Relaxed structures: P-6m2 MoP(10-10) on I4/mmm MoSi2(001)

5 cells of MoP(10-10) on 5 of MoSi2(001), with [2-42-3] along [120]; the film is strained by +0.6% and −1.0% in the plane and +0.0% along its normal. The learned potential PET-MAD placed the film on the substrate, for up to three pairs of terminations. DFT then relaxed up to 6 Å on each side of the interface, with the rest of the substrate held and the rest of the film rigid, and the same atoms of each slab alone.

The interface (40 Mo, 25 P and 30 Si atoms), relaxed in r2SCAN+rVV10:
95
Lattice="3.1979 6.3958 0 -6.3958 3.1979 0 0 0 38.4" pbc="T T F"
Si -1.597 1.596 7.087
Si -4.794 4.794 7.087
Si -1.597 4.794 7.087
Si 1.601 4.794 7.087
Si -1.596 7.992 7.087
Mo -3.198 3.196 8.326
Mo 0 3.196 8.326
Mo -3.198 6.394 8.326
Mo 0 6.394 8.326
Mo 3.198 6.394 8.326
Si -1.599 1.598 9.582
Si -4.796 4.795 9.582
Si -1.599 4.795 9.582
Si 1.599 4.795 9.582
Si -1.598 7.993 9.582
Si 0 0 10.886
Si -3.198 3.198 10.886
Si 0 3.198 10.886
Si -3.198 6.396 10.886
Si 0 6.396 10.886
Mo -1.599 1.599 12.157
Mo -4.797 4.797 12.157
Mo -1.599 4.797 12.157
Mo 1.599 4.797 12.157
Mo -1.599 7.995 12.157
Si -6.391 3.2 13.447
Si -3.2 3.203 13.448
Si 0.002 3.193 13.448
Si -3.203 6.393 13.447
Si 0 6.396 13.458
Si -1.604 1.598 14.766
Si -4.797 4.797 14.768
Si -1.593 4.798 14.766
Si 1.597 4.804 14.767
Si -1.597 7.988 14.767
Mo -0.015 0.012 16.004
Mo -3.208 3.182 16.008
Mo 0.01 3.214 16.008
Mo -3.182 6.385 16.004
Mo 0 6.396 16.277
Si -1.528 1.658 17.287
Si -1.67 4.738 17.286
Si 1.675 4.729 17.286
Si -1.675 8.063 17.286
Si -4.797 4.797 17.382
P 0.001 6.397 19.243
P -0.703 1.917 19.377
P 1.915 3.915 19.378
P -2.492 4.481 19.378
P -1.913 8.878 19.378
Mo -4.796 4.798 20.206
Mo -2.886 2.227 20.391
Mo -0.31 4.171 20.391
Mo 2.23 6.09 20.405
Mo -2.228 6.704 20.405
P -1.925 0.963 22.225
P 0.651 2.869 22.177
P -3.847 3.529 22.176
P -1.271 5.435 22.225
P -3.197 7.996 22.224
Mo 0.32 0.64 23.136
Mo -1.598 3.199 23.144
Mo 0.964 5.115 23.148
Mo -3.516 5.758 23.136
Mo -0.962 7.678 23.148
P -0.638 1.92 24.995
P -5.115 2.559 24.995
P -2.557 4.478 24.995
P 0.002 6.397 24.995
P -4.475 7.037 24.995
Mo -2.878 2.241 25.932
Mo -0.32 4.16 25.932
Mo -4.797 4.799 25.932
Mo 2.238 6.078 25.932
Mo -2.239 6.718 25.932
P -1.92 0.963 27.795
P 0.638 2.881 27.795
P -3.839 3.521 27.795
P -1.281 5.44 27.795
P -3.199 7.998 27.795
Mo 0.317 0.643 28.721
Mo -1.602 3.201 28.721
Mo 0.956 5.12 28.721
Mo -3.521 5.76 28.721
Mo -0.963 7.678 28.721
P -0.642 1.923 30.622
P -5.119 2.563 30.622
P 1.916 3.842 30.622
P -2.561 4.481 30.622
P -0.003 6.4 30.622
Mo -2.881 2.244 31.334
Mo -0.322 4.163 31.334
Mo -4.799 4.803 31.334
Mo 2.236 6.082 31.334
Mo -2.241 6.721 31.334

The strained slab of P-6m2 MoP(10-10) alone (25 Mo and 25 P atoms), relaxed in r2SCAN+rVV10:
50
Lattice="3.1979 6.3958 0 -6.3958 3.1979 0 0 0 25.6" pbc="T T F"
P -0.639 1.922 6.8
P -5.116 2.562 6.8
P 1.919 3.841 6.8
P -2.558 4.481 6.8
P 0 6.399 6.8
Mo -2.878 2.241 7.829
Mo -0.319 4.16 7.829
Mo -4.796 4.8 7.829
Mo 2.239 6.079 7.829
Mo -2.238 6.718 7.829
P -1.919 0.962 9.638
P 0.64 2.881 9.638
P -3.837 3.521 9.638
P -1.279 5.439 9.638
P -3.198 7.998 9.638
Mo 0.32 0.643 10.573
Mo -1.599 3.201 10.573
Mo 0.96 5.12 10.573
Mo -3.518 5.759 10.573
Mo -0.959 7.678 10.573
P -0.639 1.922 12.426
P -5.116 2.562 12.426
P 1.92 3.841 12.426
P -2.557 4.48 12.426
P 0.001 6.399 12.426
Mo -2.879 2.243 13.363
Mo -0.321 4.162 13.363
Mo -4.798 4.801 13.363
Mo 2.238 6.08 13.363
Mo -2.239 6.72 13.363
P -1.921 0.965 15.225
P 0.637 2.884 15.225
P -3.84 3.523 15.225
P -1.282 5.442 15.225
P -3.2 8 15.225
Mo 0.316 0.645 16.151
Mo -1.603 3.204 16.151
Mo 0.955 5.122 16.151
Mo -3.522 5.762 16.151
Mo -0.964 7.681 16.151
P -0.643 1.925 18.053
P -5.12 2.565 18.053
P 1.915 3.844 18.053
P -2.562 4.484 18.053
P -0.003 6.402 18.053
Mo -2.881 2.246 18.764
Mo -0.323 4.165 18.764
Mo -4.8 4.805 18.764
Mo 2.235 6.084 18.764
Mo -2.242 6.723 18.764
